Relaxed point defects in Zn2V2O7 (C2/m)

Each is one defect in a periodic cell, named by the atoms that it adds and removes. Nearby atoms may have rearranged, and its site needn't be the most stable one. Unless it was free, the lattice is the bulk crystal's, which may come from another functional.

Si in place of one V atom (O42SiV11Zn12, charge -1), relaxed in r2SCAN:
66
Lattice="-1.3052 8.4351 4.8059 -1.3052 -8.4351 4.8059 8.5617 -4.2176 4.7691" pbc="T T T"
Si 1.024 0.01 1.876
O -0.584 -0.041 2.233
V 0.841 -4.163 2.896
O 1.848 0.041 3.288
O 0.969 -5.594 3.761
O 4.044 -1.46 3.82
O 0.882 -2.775 3.851
O 0.68 2.766 3.877
Zn 2.134 -1.487 4.63
Zn 2.136 1.558 4.59
Zn 5.398 -2.654 4.67
Zn -1.151 5.87 4.768
Zn 1.864 -6.889 4.939
Zn -1.344 -5.873 4.949
O 3.155 2.832 5.748
O -0.015 -7.081 5.797
O 3.191 -5.614 5.769
O -0.374 -1.393 5.786
O 6.487 -1.413 5.806
O 0.023 7.1 5.819
O 3.036 -2.759 5.887
O -0.44 1.433 5.912
O 1.848 0.035 6.021
O 2.501 -8.427 6.105
O 5.352 -4.158 6.077
O -1.371 4.331 6.128
O -1.081 -4.283 6.199
V 2.86 4.239 6.649
V 3.081 -4.208 6.732
V -0.169 -0.008 6.708
V 6.127 0.013 6.677
O 4.405 0.079 6.798
O 1.152 4.334 6.907
O 1.394 -4.349 7.341
O 4.814 -8.616 7.534
V 6.332 -4.222 7.562
O -1.796 -0.095 7.607
V 2.777 0.036 7.622
V 3.095 -8.467 7.71
V -0.282 -4.285 7.722
O 3.621 4.229 8.203
O 7.3 -8.481 8.318
O 3.819 -4.177 8.324
O 0.717 -0.04 8.3
O 6.831 0.039 8.255
O 6.063 -5.632 8.488
O 6.161 -2.833 8.487
O 2.981 -1.337 8.546
O 2.853 1.458 8.499
O 6.017 -11.258 8.605
O 2.846 -7.018 8.601
O -0.582 -2.852 8.611
O 5.976 2.789 8.691
Zn 7.193 -1.499 9.529
Zn 3.964 2.696 9.544
Zn 7.11 -6.937 9.625
Zn 4.09 -5.753 9.556
Zn 3.868 -2.686 9.69
Zn 0.524 -1.549 9.724
O 1.93 -2.791 10.513
O 5.243 -7.024 10.563
O 5.139 -1.448 10.565
O 4.892 1.38 10.692
O 4.341 -4.268 10.962
V 5.115 -0.044 11.531
V 5.069 -4.267 12.536

Si in place of one V atom (O42SiV11Zn12, charge +1), loosely relaxed in r2SCAN:
66
Lattice="-1.3052 8.4351 4.8059 -1.3052 -8.4351 4.8059 8.5617 -4.2176 4.7691" pbc="T T T"
O 0.415 1.175 1.455
Si 1.338 -0.179 1.895
O -0.445 0.156 2.225
V 0.891 -4.424 2.975
O 1.877 -0.211 3.449
O 0.656 -2.987 3.829
O 4.242 -1.348 3.801
O 0.799 2.783 3.85
O 0.57 -5.832 3.986
Zn 5.454 -2.567 4.703
Zn -1.053 2.72 4.746
Zn 1.776 -1.663 4.857
Zn 1.938 1.509 4.861
O 3.314 -5.61 5.688
O 3.102 -2.833 5.751
O -0.102 -1.433 5.799
O 3.159 2.886 5.753
O -0.118 6.938 5.78
O 6.543 -1.304 5.858
O -0.029 1.395 5.916
O 5.501 -4.104 5.994
O -0.915 -4.294 6.102
O 2.153 -0.066 6.1
O 1.632 -8.149 6.153
O -1.096 4.098 6.204
V 6.021 -8.382 6.705
V 3.208 -4.24 6.673
V 6.331 0.154 6.704
O 4.256 -8.261 6.848
V -0.266 -0.049 6.779
V 2.877 4.246 6.755
O 4.628 0.22 7.033
O -1.939 -0.009 7.286
O 1.615 -4.419 7.381
O 1.298 3.939 7.473
V -0.127 -4.3 7.641
V 6.26 -4.076 7.589
V 2.992 -0.051 7.629
V 2.724 -8.386 7.714
O 4.226 -4.312 8.186
O 3.857 4.271 8.185
O 6.762 -8.42 8.266
O 6.608 -5.511 8.325
O 0.633 -0.13 8.299
O 7.056 0.137 8.276
O -0.404 -2.851 8.396
O 3.038 -1.504 8.482
O 5.977 2.805 8.499
O 6.025 -11.223 8.587
O 6.231 -2.687 8.604
O 2.781 1.369 8.582
O 2.738 -7.036 8.712
Zn 0.89 1.568 9.436
Zn 4.264 -2.651 9.472
Zn 4.016 2.673 9.504
Zn 7.195 -9.983 9.567
Zn 7.22 -6.912 9.601
Zn 0.397 -1.597 9.645
Zn 3.825 -5.742 9.721
Zn 7.058 1.581 9.751
O 5.316 -6.892 10.49
O 5.177 1.425 10.568
O 1.544 -2.725 10.725
O 5.049 -1.366 10.7
O 4.157 -4.119 10.843
V 4.898 -4.192 12.431

Si in place of one V atom (O42SiV11Zn12, atomic moments summing to 0.9 μB), loosely relaxed in r2SCAN:
66
Lattice="-1.3052 8.4351 4.8059 -1.3052 -8.4351 4.8059 8.5617 -4.2176 4.7691" pbc="T T T"
Si 1.265 -0.111 1.878
O -0.392 -0.017 2.378
V 0.902 -4.366 2.939
O 1.934 -0.182 3.406
O 0.651 -2.935 3.81
O 4.246 -1.364 3.834
O 0.682 -5.782 3.928
O 0.758 2.768 3.862
Zn -1.117 2.693 4.742
Zn 5.435 -2.609 4.766
Zn 1.79 -1.634 4.821
Zn 1.984 1.527 4.811
O 3.381 -5.652 5.729
O -0.133 -1.405 5.747
O -0.123 7.003 5.722
O 3.079 -2.834 5.769
O 3.176 2.898 5.766
O 6.529 -1.358 5.87
O -0.064 1.413 5.92
O 1.75 -8.259 6.123
O -0.353 -7.028 6.068
O -1.157 -4.208 6.127
O 5.545 -4.116 6.106
O 2.138 -0.045 6.08
O -1.117 4.117 6.176
V 6.071 -8.396 6.711
V 3.078 -4.262 6.68
V 6.355 0.115 6.706
V -0.243 -0.038 6.765
V 2.926 4.275 6.756
O 4.33 -8.278 6.942
O 1.388 -4.536 7.082
O 4.647 0.136 7.071
O -1.906 -0.034 7.324
O 1.297 4.059 7.381
V -0.254 -4.312 7.62
V 6.489 -4.164 7.583
V 2.984 -0.036 7.623
V 2.735 -8.413 7.725
O 3.816 4.278 8.249
O 6.864 -8.468 8.255
O 3.82 -4.259 8.258
O 0.664 -0.108 8.276
O 7.088 0.14 8.292
O 6.224 -5.588 8.42
O -0.297 -2.862 8.419
O 2.999 -1.457 8.522
O 5.96 2.801 8.513
O 6.045 -11.24 8.615
O 6.212 -2.794 8.617
O 2.802 1.397 8.553
O 2.698 -7.035 8.699
Zn 4.264 -2.667 9.43
Zn 0.914 1.567 9.469
Zn 7.245 -10.012 9.597
Zn 7.18 -6.885 9.563
Zn 3.991 2.691 9.571
Zn 3.835 -5.728 9.686
Zn 0.428 -1.565 9.68
Zn 7.062 1.606 9.755
O 5.216 -6.917 10.511
O 5.06 -1.361 10.65
O 5.184 1.439 10.595
O 1.639 -2.701 10.721
O 4.175 -4.113 10.885
V 4.933 -4.202 12.452

As in place of one O atom (AsO41V12Zn12, charge -1), loosely relaxed in r2SCAN:
66
Lattice="-1.3052 8.4351 4.8059 -1.3052 -8.4351 4.8059 8.5617 -4.2176 4.7691" pbc="T T T"
V 0.916 -0.257 2.034
V 0.816 -4.219 2.84
O 1.772 -0.15 3.533
O 4.174 -1.331 3.788
O 0.728 -2.808 3.853
O 0.826 2.862 3.851
Zn -1.138 -2.609 4.718
Zn 2.062 1.517 4.732
Zn -1.019 2.652 4.712
Zn 5.189 -2.687 4.765
Zn 1.932 -1.589 4.9
O 3.218 -2.831 5.686
O -0.06 6.888 5.694
O 3.363 -5.667 5.849
O 6.438 -1.408 5.76
O 0.08 1.408 5.833
O 3.038 2.834 5.845
As 0.016 -6.7 5.876
O -0.02 -1.364 5.853
O 2.47 -8.537 6.115
O 5.441 -4.167 6.138
O 2.419 -0.002 6.097
O -1.42 4.029 6.1
O -1.399 -3.945 6.163
V 3.074 -4.21 6.683
V 6.391 0.012 6.743
V 2.77 4.254 6.707
V -0.291 0.044 6.77
O 1.062 4.539 6.809
O 1.393 -4.259 7.055
O 7.791 -4.465 7.176
O 4.854 -8.213 7.486
O 4.8 -0.249 7.515
V -0.346 -4.228 7.58
V 3.128 -8.375 7.691
V 3.078 -0.11 7.684
V 6.132 -4.245 7.756
O 7.317 -8.588 8.224
O 3.934 -4.155 8.253
O 0.516 -0.001 8.278
O 7.273 0.115 8.294
O 3.431 4.161 8.301
O 5.687 -11.213 8.379
O -0.25 -2.809 8.447
O 2.623 -1.56 8.436
O -0.043 2.839 8.426
O 2.632 -6.928 8.521
O 6.285 -2.819 8.647
O 5.932 2.868 8.573
O 6.019 -5.694 8.716
O 2.828 1.289 8.655
Zn 6.814 -10.02 9.495
Zn 3.924 -5.792 9.488
Zn 3.696 -2.702 9.647
Zn 0.948 1.508 9.591
Zn 7.106 1.585 9.617
Zn 3.954 2.666 9.584
Zn 0.635 -1.578 9.657
O 4.805 -1.378 10.527
O 1.938 -2.781 10.63
O 5.199 1.444 10.567
O 4.792 -7.037 10.685
O 4.104 -4.315 10.871
V 5.112 -0.024 11.451
O 6.572 -4.071 11.995
V 4.874 -4.202 12.392

As in place of one O atom (AsO41V12Zn12, charge +1), loosely relaxed in r2SCAN:
66
Lattice="-1.3052 8.4351 4.8059 -1.3052 -8.4351 4.8059 8.5617 -4.2176 4.7691" pbc="T T T"
V 0.847 -0.571 2.314
V 0.895 -4.185 2.883
O 0.997 2.514 3.092
O 1.988 -0.221 3.571
O 0.697 -2.645 3.723
O 4.355 -1.385 3.705
O 0.998 -5.572 3.809
Zn -1.176 -2.488 4.636
Zn 5.303 -2.733 4.748
Zn 2.048 1.517 4.732
Zn 2.206 -6.871 4.769
Zn 1.913 -1.617 5.037
O 0.148 1.525 5.63
O 3.305 -2.797 5.694
O 3.012 2.903 5.717
O 3.311 -5.579 5.797
O 6.453 -1.383 5.755
O -0.009 -1.309 5.843
O -0.121 6.927 5.755
O 2.343 -8.49 6.041
O 5.608 -4.213 6.113
O -1.409 -3.805 6.118
As -0.121 -6.795 6.241
O 2.405 0.024 6.174
O -1.25 4.102 6.151
V 2.93 -4.163 6.654
V -0.256 0.172 6.657
V 2.932 4.253 6.735
O 1.21 -4.091 6.841
V 6.336 -0.041 6.795
O 1.232 4.447 7.124
O 4.743 -8.162 7.212
V -0.474 -4.136 7.548
V 3.023 -8.404 7.634
O 7.781 -4.631 7.595
O 4.81 -0.348 7.651
V 3.087 -0.111 7.739
V 6.016 -4.31 7.788
O 7.207 -8.464 8.223
O 3.803 -4.154 8.183
O 0.378 0.091 8.244
O 7.398 -0.083 8.3
O 3.71 4.074 8.283
O 6.304 2.845 8.415
O 5.899 -11.247 8.467
O 2.635 -6.959 8.501
O 2.549 -1.545 8.501
O 6.096 -2.851 8.62
O 5.8 -5.759 8.742
O -0.282 -2.952 8.702
O 2.801 1.286 8.68
Zn 6.897 -9.907 9.53
Zn 3.847 -5.811 9.542
Zn 0.748 -1.553 9.583
Zn 7.173 -1.628 9.644
Zn 7.164 1.505 9.575
Zn 3.76 -2.655 9.658
Zn 3.917 2.632 9.658
O 5.011 -1.392 10.547
O 5.284 1.451 10.476
O 1.965 -2.729 10.711
O 4.667 -7.092 10.784
O 4.049 -4.283 10.856
V 5.05 0.04 11.458
O 6.594 -3.883 11.667
V 4.97 -4.178 12.323

As in place of one O atom (AsO41V12Zn12, charge +3), loosely relaxed in r2SCAN:
66
Lattice="-1.3052 8.4351 4.8059 -1.3052 -8.4351 4.8059 8.5617 -4.2176 4.7691" pbc="T T T"
O 0.836 -1.395 1.101
V 0.628 -0.816 2.856
O 0.89 -2.603 3.492
O 4.328 -1.339 3.607
O 1.983 -0.124 3.671
O 1.182 2.818 3.657
O 0.68 -5.516 3.935
Zn 5.158 -2.658 4.847
Zn 2.067 1.576 4.864
Zn 1.908 -1.635 5.183
O -0.052 -1.419 5.64
As 0.008 -8.108 5.701
O 3.311 -2.814 5.668
O 6.44 -1.459 5.697
O -0.081 1.434 5.671
O 3.289 2.79 5.84
O 2.933 -5.613 5.89
O 1.811 -8.388 5.963
O -1.223 -4.289 6.103
O 5.547 -4.306 6.093
O -0.866 4.126 6.137
O 2.279 0.07 6.241
V -0.364 0.028 6.591
V 6.144 -8.307 6.666
V 2.854 -4.153 6.695
V 6.436 -0.113 6.706
V 3.174 4.24 6.725
O 4.403 -8.172 6.752
O 1.216 -3.768 7.084
O 4.796 -0.067 7.399
O 1.54 4.009 7.481
V 2.835 -8.364 7.576
V -0.428 -4.173 7.705
V 3.123 0.064 7.733
V -0.16 4.205 7.658
V 5.906 -4.191 7.771
O 7.742 -4.171 7.768
O 6.883 -8.183 8.223
O 3.758 -4.19 8.181
O 0.377 0.092 8.164
O 7.327 -0.202 8.261
O 4.089 4.345 8.264
O 6.155 2.763 8.433
O 6.443 -11.319 8.644
O 2.773 -7.043 8.617
O 5.779 -2.666 8.556
O 2.876 1.518 8.635
O 5.784 -5.617 8.694
O -0.621 -2.738 8.668
O 2.733 -1.341 8.654
Zn 0.973 1.73 9.236
Zn 7.282 -9.769 9.348
Zn 0.832 -1.585 9.326
Zn 7.275 1.447 9.474
Zn 4.256 2.687 9.495
Zn 3.99 -2.557 9.584
Zn 6.999 -6.793 9.732
Zn 3.909 -5.787 9.655
Zn 7.037 -1.626 9.702
O 5.393 1.39 10.471
O 1.686 -2.805 10.614
O 5.146 -7.064 10.681
O 5.207 -1.369 10.735
O 3.988 -4.089 10.867
O 6.507 -4.276 11.617
V 4.887 -4.19 12.418

As in place of one O atom (AsO41V12Zn12, atomic moments summing to 1 μB), loosely relaxed in r2SCAN:
66
Lattice="-1.3052 8.4351 4.8059 -1.3052 -8.4351 4.8059 8.5617 -4.2176 4.7691" pbc="T T T"
V 0.828 -0.529 2.307
V 0.911 -4.166 2.857
O -0.741 -0.124 2.978
O 1.004 2.469 3.121
O 2.066 -0.316 3.514
O 0.616 -2.621 3.671
O 4.473 -1.366 3.71
O 1.006 -5.549 3.788
Zn -1.177 -2.529 4.679
Zn 2.048 1.513 4.704
Zn 5.282 -2.762 4.801
Zn 5.164 -5.809 4.915
Zn 1.928 -1.619 5.029
O 0.169 1.512 5.629
O 3.301 -2.813 5.655
O 3.002 2.912 5.733
O 3.28 -5.596 5.785
O 6.5 -1.472 5.846
O 0.059 -1.312 5.842
O -0.326 6.947 5.75
O 2.369 -8.542 6.016
O 2.529 0.041 6.135
O 5.624 -4.233 6.174
O -1.591 -3.63 6.24
O -1.294 4.04 6.186
As -0.068 -6.764 6.264
V 2.846 -4.174 6.63
V 6.288 -8.345 6.735
V 6.449 0.024 6.66
V -0.247 0.158 6.65
V 2.956 4.268 6.738
O 1.152 -4.102 6.756
O 1.244 4.519 7.116
O 4.683 -7.975 7.257
V 2.986 -8.397 7.633
V -0.533 -4.102 7.676
O 4.944 -0.164 7.722
V 3.224 -0.048 7.707
V 6.069 -4.253 7.84
O 3.686 -4.184 8.175
O 0.372 0.092 8.237
O 6.343 2.634 8.19
O 7.119 -8.503 8.304
O 7.434 -0.119 8.335
O 3.72 4.057 8.297
O 2.518 -6.928 8.426
O 2.69 -1.497 8.467
O 5.958 -11.434 8.563
O 2.786 1.315 8.649
O 5.847 -5.714 8.741
O -0.169 -2.934 8.809
O 5.882 -2.814 8.774
Zn 3.786 -5.788 9.449
Zn 6.913 -10.021 9.527
Zn 0.935 -1.544 9.507
Zn 3.884 -2.668 9.597
Zn 7.226 -1.651 9.576
Zn 7.082 1.435 9.57
Zn 0.89 1.551 9.561
O 4.481 -7.302 10.435
O 5.275 1.477 10.507
O 2.059 -2.745 10.705
O 4.856 -1.357 10.724
O 4.069 -4.327 10.836
O 6.598 -3.928 11.616
V 4.988 -4.285 12.29

As in place of one O atom (AsO41V12Zn12, charge +2, atomic moments summing to 0.7 μB), loosely relaxed in r2SCAN:
66
Lattice="-1.3052 8.4351 4.8059 -1.3052 -8.4351 4.8059 8.5617 -4.2176 4.7691" pbc="T T T"
V 0.787 -0.909 2.493
V 0.912 -4.235 2.914
O 1.026 2.432 3.112
O 4.396 -1.318 3.647
O 1.95 -0.251 3.637
O 0.714 -2.631 3.653
O 0.756 -5.581 3.953
Zn 5.354 -2.659 4.718
Zn -1.245 -2.472 4.668
Zn 2.054 1.486 4.772
Zn 1.914 -1.609 5.126
O 3.314 -2.802 5.64
O 6.556 -1.374 5.702
O 0.155 1.519 5.668
O 3.008 2.897 5.736
O 3.314 -5.586 5.775
O 0.006 -1.332 5.815
O -0.084 6.852 5.803
O 2.123 -8.31 6.046
O 5.594 -4.174 6.09
O -1.295 -3.882 6.068
O 2.428 0.026 6.216
O -1.16 4.098 6.171
As -0.348 -7.01 6.424
V 2.98 -4.155 6.636
V -0.306 0.151 6.631
V 6.373 -0.081 6.795
V 2.979 4.235 6.766
O 1.287 -4.131 6.898
O 4.647 -8.113 7.007
O 1.29 4.225 7.347
O 7.703 -4.846 7.473
V 2.97 -8.331 7.594
V -0.433 -4.166 7.553
O 4.841 -0.393 7.634
V 5.917 -4.27 7.781
V 3.125 -0.092 7.763
O 7.112 -8.35 8.156
O 3.89 -4.061 8.169
O 0.267 0.116 8.24
O 7.449 -0.092 8.281
O 3.844 4.128 8.286
O 6.394 2.895 8.415
O 6.046 -11.2 8.46
O 6.311 -2.814 8.48
O 2.67 -6.938 8.552
O 2.501 -1.457 8.585
O 2.812 1.349 8.629
O -0.26 -2.936 8.653
O 5.779 -5.695 8.797
Zn 0.922 1.626 9.441
Zn 7.078 -9.84 9.458
Zn 7.188 1.5 9.541
Zn 3.874 -5.808 9.613
Zn 0.63 -1.469 9.621
Zn 3.64 -2.607 9.725
Zn 7.183 -1.615 9.682
Zn 3.935 2.666 9.656
O 5.307 1.423 10.38
O 5.04 -1.404 10.508
O 1.808 -2.713 10.745
O 4.76 -7.091 10.83
O 3.944 -4.24 10.867
V 4.989 0.06 11.393
O 6.532 -3.923 11.504
V 4.959 -4.151 12.308

Y in place of one V atom (O42V11YZn12), loosely relaxed in r2SCAN:
66
Lattice="-1.3052 8.4351 4.8059 -1.3052 -8.4351 4.8059 8.5617 -4.2176 4.7691" pbc="T T T"
Y 1.132 -0.43 1.724
V 1.012 -3.985 2.751
O 0.571 -2.409 3.387
O 2.097 -0.014 3.638
O 1.065 -5.226 3.849
O 0.673 2.668 3.756
O 4.289 -1.431 4.007
Zn 5.5 -2.73 4.718
Zn -1.283 -2.606 4.723
Zn -1.277 2.542 4.843
Zn 1.719 -6.828 4.892
Zn 5.085 -5.772 4.913
Zn 1.737 -1.541 4.88
Zn 1.858 1.524 4.877
O -0.024 6.364 4.971
O -0.115 -7.061 5.472
O 2.767 -2.914 5.738
O 6.65 -1.464 5.813
O 2.933 2.836 5.811
O 3.025 -5.739 5.921
O -0.063 -1.522 5.9
O -0.073 1.337 5.861
O 5.136 -4.131 6.097
O -1.164 4.042 6.128
O 2.086 -8.643 6.21
O -1.064 -4.221 6.226
O 2.165 -0.006 6.241
V 2.92 -4.247 6.747
V 6.517 0 6.656
V 3.023 4.273 6.68
V 6.106 -8.508 6.821
V -0.262 -0.062 6.817
O 7.66 -4.132 7.029
O 1.351 4.714 7.021
O 4.841 0.112 7.145
O 4.471 -8.484 7.182
O -1.953 -0.068 7.232
O 1.258 -4.209 7.518
V 6.115 -4.127 7.616
V 3.152 0.076 7.639
V -0.437 -4.255 7.825
V 2.701 -8.484 7.908
O 7.017 -8.46 8.333
O 3.785 -4.158 8.267
O 7.316 0.059 8.25
O 3.719 4.136 8.258
O 0.49 0.044 8.361
O 5.95 -11.231 8.458
O 6.028 -5.574 8.549
O 2.957 -1.359 8.545
O 5.999 -2.718 8.62
O 2.819 1.424 8.577
O 2.95 -7.013 8.707
O 5.966 2.846 8.672
O -0.325 -2.691 8.926
Zn 4.196 -5.8 9.487
Zn 1.234 -1.451 9.55
Zn 7.24 -10.023 9.567
Zn 4.063 -2.7 9.626
Zn 6.722 1.32 9.619
O 5.404 -7.039 10.527
O 2.208 -2.783 10.589
O 5.039 1.362 10.63
O 5.11 -1.476 10.727
O 4.13 -4.432 10.914
V 4.908 -4.276 12.456

Y in place of one V atom (O42V11YZn12, charge +2), loosely relaxed in r2SCAN:
66
Lattice="-1.3052 8.4351 4.8059 -1.3052 -8.4351 4.8059 8.5617 -4.2176 4.7691" pbc="T T T"
O 1.492 0.083 1.836
O -0.863 0.134 3.189
O 1.293 -2.64 3.355
O 3.8 -1.323 3.794
O 0.967 -5.441 3.919
O 0.958 2.73 3.86
Zn -0.87 -5.536 4.622
Zn -1.204 5.671 4.651
Zn 2.027 -6.908 4.823
Zn 5.06 -5.749 4.92
Zn 4.926 -2.625 4.909
Zn 1.997 -1.658 4.86
Zn 2.212 1.702 4.863
O 0.111 -1.567 5.621
O 0.093 7.453 5.63
O 6.52 -1.747 5.686
O 3.232 -5.611 5.818
Y 7.972 -3.962 5.763
O 0.24 -7.075 5.915
O 3.23 -2.806 5.934
O -0.371 1.428 5.862
O 3.537 2.698 5.93
O 2.687 -8.472 6.004
O 2.027 0.091 6.013
O -1.139 4.305 6.052
O -1.32 -4.361 6.156
O 5.736 -4.26 6.245
V 6.347 -0.305 6.647
V -0.064 -0.065 6.557
V 2.823 -4.253 6.784
O -1.832 -0.551 6.821
V 3.155 4.165 6.778
V 6.309 -8.262 6.889
O 1.432 3.904 6.918
O 1.117 -4.16 7.064
O 4.624 -0.325 7.125
V -0.188 4.276 7.54
V 2.967 -0.057 7.596
V 3.035 -8.42 7.668
O 4.788 -8.345 7.781
V -0.5 -4.306 7.761
V 6.036 -4.19 8.007
O 7.153 -0.228 8.222
O 0.444 0.052 8.198
O 7.422 -8.11 8.255
O 3.597 -4.286 8.3
O 2.475 -6.997 8.438
O 3.705 4.285 8.439
O 2.612 -1.42 8.542
O 2.871 1.337 8.522
O -0.61 -2.863 8.713
O 5.598 -2.694 8.774
O 6.285 2.968 8.802
O 5.753 -5.671 8.863
Zn 3.898 -5.891 9.62
Zn 0.682 -1.552 9.622
Zn 3.812 -2.557 9.711
Zn 7.088 -6.793 9.781
Zn 6.895 -1.59 9.765
O 5.021 -7.269 10.639
O 1.927 -2.847 10.634
O 5.021 1.492 10.645
O 5.059 -1.293 10.837
O 4.135 -4.123 11.098
V 5.291 -4.284 12.344
O 5.52 -2.886 13.327

Y in place of one V atom (O42V11YZn12, charge -1, atomic moments summing to 0.9 μB), loosely relaxed in r2SCAN:
66
Lattice="-1.3052 8.4351 4.8059 -1.3052 -8.4351 4.8059 8.5617 -4.2176 4.7691" pbc="T T T"
Y 1.128 -0.313 1.844
V 0.834 -3.975 2.779
O 0.415 -2.41 3.481
O 2.151 -0.11 3.703
O 1.115 -5.25 3.798
O 0.706 2.621 3.776
O 4.429 -1.397 3.933
Zn 5.561 -2.74 4.712
Zn -1.148 2.557 4.716
Zn -1.286 -2.611 4.776
Zn 2.037 1.545 4.835
Zn 1.779 -6.799 4.925
Zn 1.709 -1.59 4.906
O -0.142 6.611 5.123
O -0.033 -6.956 5.574
O 3.256 -5.777 5.749
O 2.851 -2.911 5.699
O 6.738 -1.512 5.777
O -0.031 -1.524 5.943
O -0.195 1.322 5.919
O 2.706 2.952 5.975
O 5.236 -4.113 6.122
O -1.208 4.012 6.086
O -1.076 -4.161 6.174
O 2.148 -8.619 6.273
O 2.061 0.038 6.262
V 3.042 -4.306 6.63
V 6.487 -0.054 6.627
V 6.101 -8.35 6.843
V 2.792 4.402 6.787
V -0.207 -0.066 6.859
O 4.778 -0.15 6.992
O 1.166 4.965 7.121
O 1.379 -4.598 7.191
O 7.685 -3.99 7.201
O -1.903 -0.233 7.327
O 4.515 -8.055 7.394
V 3.129 -0.056 7.614
V -0.264 -4.36 7.695
V 6.111 -4.082 7.699
V 2.768 -8.422 7.926
O 3.785 -4.182 8.213
O 7.23 0.003 8.215
O 7.123 -8.508 8.285
O 3.597 4.2 8.297
O 0.521 0.085 8.431
O 6.018 -11.366 8.483
O 2.807 -1.471 8.506
O 5.802 2.69 8.466
O 6.046 -5.564 8.585
O -0.104 -2.95 8.643
O 3.024 1.301 8.562
O 5.925 -2.693 8.733
O 2.726 -6.927 8.848
Zn 4.179 -5.813 9.442
Zn 0.992 -1.548 9.548
Zn 7.25 -10.054 9.562
Zn 3.957 -2.694 9.631
Zn 6.843 1.381 9.567
Zn 3.898 2.67 9.633
O 5.317 -7.077 10.506
O 2.126 -2.762 10.638
O 5.173 1.479 10.666
O 4.227 -4.371 10.829
O 4.79 -1.315 10.755
V 4.949 -4.37 12.389

Y in place of one V atom (O42V11YZn12, charge +3, atomic moments summing to 0.8 μB), loosely relaxed in r2SCAN:
66
Lattice="-1.3052 8.4351 4.8059 -1.3052 -8.4351 4.8059 8.5617 -4.2176 4.7691" pbc="T T T"
O 0.259 1.142 1.452
Y 1.253 -0.943 1.968
V 0.784 -4.373 2.978
O 0.861 -2.696 3.476
O 2.127 -0.06 3.682
O 0.781 2.787 3.797
O 4.334 -1.314 3.886
O 0.509 -5.732 4.083
Zn 5.471 -2.627 4.659
Zn -1.132 2.579 4.809
Zn 1.926 1.503 4.879
O -0.023 6.368 4.864
Zn 1.892 -1.573 4.977
O 6.564 -1.272 5.721
O 3.06 -2.851 5.808
O 0.022 -1.518 5.849
O -0.002 1.294 5.802
O 3.139 2.763 5.799
O 2.98 -5.578 5.863
O 5.501 -4.153 5.943
O 1.921 -8.475 6.121
O -0.969 -4.226 6.143
O -1.051 4.033 6.164
O 2.31 -0.013 6.295
V 6.438 0.132 6.629
V 6.142 -8.422 6.732
V 2.905 -4.195 6.793
O 7.95 -3.931 6.79
V -0.29 -0.084 6.763
V 2.739 4.099 6.82
O 4.464 -8.412 6.967
O 4.831 0.191 7.301
O 1.341 -4.055 7.58
V 5.923 -4.068 7.63
O 1.189 3.718 7.565
V 2.767 -8.375 7.77
V -0.428 -4.183 7.771
V 3.138 0.046 7.758
O 7.081 -8.325 8.236
O 4.11 -4.236 8.177
O 7.382 0.092 8.15
O 3.792 4.253 8.172
O 6.589 -5.404 8.348
O 0.533 0.021 8.279
O 5.891 2.791 8.406
O 6.052 -11.24 8.547
O 2.939 -6.891 8.526
O 6.168 -2.586 8.459
O -0.444 -2.511 8.636
O 2.945 -1.428 8.681
O 2.766 1.433 8.683
Zn 7.172 -9.947 9.543
Zn 4.243 -2.593 9.543
Zn 1.158 -1.457 9.527
Zn 6.76 1.351 9.485
Zn 0.771 1.581 9.51
Zn 4.01 2.71 9.521
Zn 7.231 -6.802 9.584
Zn 3.763 -5.753 9.812
O 5.322 -6.9 10.457
O 5.161 1.412 10.545
O 5.23 -1.393 10.689
O 4.114 -4.1 10.806
O 1.335 -2.882 10.807
O 6.579 -4.286 11.925
V 4.877 -4.198 12.374

Y in place of one V atom (O42V11YZn12, charge +4), loosely relaxed in r2SCAN:
66
Lattice="-1.3052 8.4351 4.8059 -1.3052 -8.4351 4.8059 8.5617 -4.2176 4.7691" pbc="T T T"
O 1.134 -0.469 1.107
O 1.194 -2.788 3.422
O 3.808 -1.28 3.739
O 0.895 -5.631 3.942
O 0.915 2.887 3.856
Zn -0.949 -5.507 4.595
Zn -1.24 -2.579 4.839
Zn 4.814 -2.568 4.819
Zn 2.04 -1.701 4.816
Zn -1.123 2.522 4.807
Zn 4.942 -5.857 5.021
Zn 2.099 1.743 5.022
Y 7.353 -4.111 5.502
O 6.444 -1.878 5.667
O 0.212 -1.594 5.662
O 0.244 1.439 5.788
O 3.132 -5.682 5.876
O 3.214 -2.866 5.914
O 2.457 -8.512 5.966
O 3.53 2.696 5.961
O -0.915 4.107 6.041
O -1.439 -4.219 6.07
O 2.255 -0.089 6.141
O 0.22 -7.728 6.325
O -0.725 -6.815 6.28
O 5.423 -4.341 6.517
V 6.4 -0.365 6.54
O -1.713 -0.085 6.484
V 0.083 -0.094 6.55
V 6.207 -8.1 6.806
V 2.828 -4.275 6.828
V 3.324 4.122 6.927
O 1.091 -4.122 7.011
O 1.622 3.813 7.323
O 4.784 -0.506 7.417
O 4.638 -7.848 7.55
V 2.918 -8.326 7.611
V -0.086 4.113 7.584
O 7.725 -4.294 7.735
V -0.53 -4.16 7.737
V 3.128 -0.203 7.687
V 6.106 -4.255 8.146
O 7.24 -0.175 8.136
O 7.304 -8.199 8.164
O 0.389 -0.089 8.229
O 2.126 -7.036 8.354
O 3.538 -4.298 8.404
O 6.641 2.951 8.531
O 2.642 -1.568 8.608
O 2.859 1.232 8.61
O 4.028 4.22 8.624
O -0.593 -2.79 8.773
O 5.884 -2.743 8.995
O 5.827 -5.696 9.07
Zn 0.936 1.484 9.394
Zn 7.1 1.27 9.455
Zn 3.873 -5.869 9.632
Zn 0.846 -1.685 9.572
Zn 3.965 -2.587 9.681
O 4.618 -7.523 10.425
O 5.322 1.68 10.519
O 1.888 -2.902 10.837
O 4.793 -1.099 10.808
O 4.138 -4.119 11.094
V 5.442 -4.189 12.206
O 5.481 -2.865 13.306
